Relaxed surfaces of TiCoPd2 (P4/mmm)

Miller indices refer to the conventional cell with roughly a = 3.7 Å, c = 3.9 Å. A slab's termination, or an adsorbate's site, needn't be the most stable one. Unless it was free, the lattice is the bulk crystal's, which may come from another functional.

A (111) slab (5 Co, 10 Pd and 5 Ti atoms, net moment 5 μB), relaxed in PBEsol:
20
Lattice="5.3232 0 0 2.6616 4.6291 0 0 0 23.4106" pbc="T T F"
Pd 1.335 0.843 7.329
Pd 3.988 0.843 7.329
Co 2.662 3.103 7.458
Ti 5.323 3.065 7.475
Ti 2.662 1.59 9.441
Co 5.323 1.609 9.49
Pd 3.996 3.911 9.547
Pd 6.65 3.911 9.547
Co 2.662 0.038 11.705
Ti 5.323 0.038 11.705
Pd 3.992 2.353 11.705
Pd 6.654 2.353 11.705
Pd 1.335 0.795 13.864
Pd 3.989 0.795 13.864
Co 2.662 3.097 13.921
Ti 5.323 3.115 13.97
Ti 2.662 1.641 15.935
Co 5.323 1.603 15.953
Pd 3.997 3.862 16.082
Pd 6.65 3.862 16.082

A (101) slab (4 Co, 8 Pd and 4 Ti atoms, net moment 2.9 μB), relaxed in PBEsol with the first 8 atoms held:
16
Lattice="3.7641 0 0 0 5.3398 0 0 0 24.0444" pbc="T T F"
Ti 0 0.033 10.02
Pd 0 2.703 10.02
Pd 1.882 1.376 11.355
Co 1.882 4.046 11.355
Pd 0 0.05 12.69
Ti 0 2.719 12.69
Co 1.882 1.393 14.025
Pd 1.882 4.063 14.025
Pd 0 0.068 7.402
Ti 0 2.524 7.554
Co 1.882 1.39 8.591
Pd 1.882 4.009 8.617
Ti 0 0.1 15.358
Pd 0 2.752 15.398
Co 1.882 4.115 16.523
Pd 1.882 1.313 16.646
